Relaxed crystal structures

Fe3CoIn (Cm), relaxed in r2SCAN:
{"group": "Cm", "cell": {"a": 12.306, "b": 4.217, "c": 5.237, "beta": 99.57}, "sites": [["Fe", "2a", 0, 0, 0], ["Fe", "2a", 0.0168, 0, 0.5172], ["Fe", "2a", 0.1865, 0, 0.3739], ["Fe", "2a", 0.2002, 0, 0.893], ["Fe", "2a", 0.4176, 0, 0.7981], ["Fe", "2a", 0.6081, 0, 0.1809], ["Co", "2a", 0.596, 0, 0.6949], ["Co", "2a", 0.7891, 0, 0.0795], ["In", "2a", 0.4018, 0, 0.2808], ["In", "2a", 0.7984, 0, 0.5979]]}

Fe3CoAl (Cm), relaxed in r2SCAN:
{"group": "Cm", "cell": {"a": 11.762, "b": 4.098, "c": 4.991, "beta": 99.42}, "sites": [["Fe", "2a", 0, 0, 0], ["Fe", "2a", 0.0108, 0, 0.5038], ["Fe", "2a", 0.1996, 0, 0.393], ["Fe", "2a", 0.206, 0, 0.8957], ["Fe", "2a", 0.4095, 0, 0.7898], ["Fe", "2a", 0.6093, 0, 0.1929], ["Co", "2a", 0.6001, 0, 0.6912], ["Co", "2a", 0.8006, 0, 0.0847], ["Al", "2a", 0.4018, 0, 0.2807], ["Al", "2a", 0.8016, 0, 0.5941]]}

CoRu3Ga (Cm), relaxed in r2SCAN:
{"group": "Cm", "cell": {"a": 12.802, "b": 3.921, "c": 5.26, "beta": 94.67}, "sites": [["Ru", "2a", 0, 0, 0], ["Ru", "2a", 0.001, 0, 0.5325], ["Ru", "2a", 0.1966, 0, 0.535], ["Ru", "2a", 0.2001, 0, 1.0486], ["Ru", "2a", 0.3927, 0, 0.7369], ["Ru", "2a", 0.6054, 0, 0.293], ["Co", "2a", 0.59, 0, 0.7763], ["Co", "2a", 0.8008, 0, 0.354], ["Ga", "2a", 0.4033, 0, 0.238], ["Ga", "2a", 0.7852, 0, 0.8453]]}

CoRu3In (Cm), relaxed in r2SCAN:
{"group": "Cm", "cell": {"a": 12.799, "b": 4.319, "c": 5.394, "beta": 101.77}, "sites": [["Ru", "2a", 0, 0, 0], ["Ru", "2a", 0.0044, 0, 0.4885], ["Ru", "2a", 0.1771, 0, 0.3248], ["Ru", "2a", 0.1846, 0, 0.8233], ["Ru", "2a", 0.4202, 0, 0.7145], ["Ru", "2a", 0.6053, 0, 0.0495], ["Co", "2a", 0.6003, 0, 0.5666], ["Co", "2a", 0.7913, 0, 0.0085], ["In", "2a", 0.3942, 0, 0.2017], ["In", "2a", 0.796, 0, 0.5292]]}

CoRu3In (Cm), relaxed in r2SCAN:
{"group": "Cm", "cell": {"a": 13.848, "b": 3.844, "c": 5.492, "beta": 100.12}, "sites": [["Ru", "2a", 0, 0, 0], ["Ru", "2a", -0.0024, 0, 0.5489], ["Ru", "2a", 0.1844, 0, 0.585], ["Ru", "2a", 0.182, 0, 0.1144], ["Ru", "2a", 0.3937, 0, 0.7137], ["Ru", "2a", 0.6001, 0, 0.3217], ["Co", "2a", 0.5832, 0, 0.7999], ["Co", "2a", 0.7838, 0, 0.4137], ["In", "2a", 0.3977, 0, 0.2295], ["In", "2a", 0.7817, 0, 0.8976]]}

CoRu3Sn (Cm), relaxed in r2SCAN:
{"group": "Cm", "cell": {"a": 13.606, "b": 3.949, "c": 5.4, "beta": 96.93}, "sites": [["Ru", "2a", 0, 0, 0], ["Ru", "2a", 0.998, 0, 0.5369], ["Ru", "2a", 0.1831, 0, 0.5539], ["Ru", "2a", 0.1864, 0, 0.0751], ["Ru", "2a", 0.3922, 0, 0.7361], ["Ru", "2a", 0.5988, 0, 0.3032], ["Co", "2a", 0.5808, 0, 0.7892], ["Co", "2a", 0.7843, 0, 0.3773], ["Sn", "2a", 0.3982, 0, 0.2443], ["Sn", "2a", 0.7779, 0, 0.8587]]}
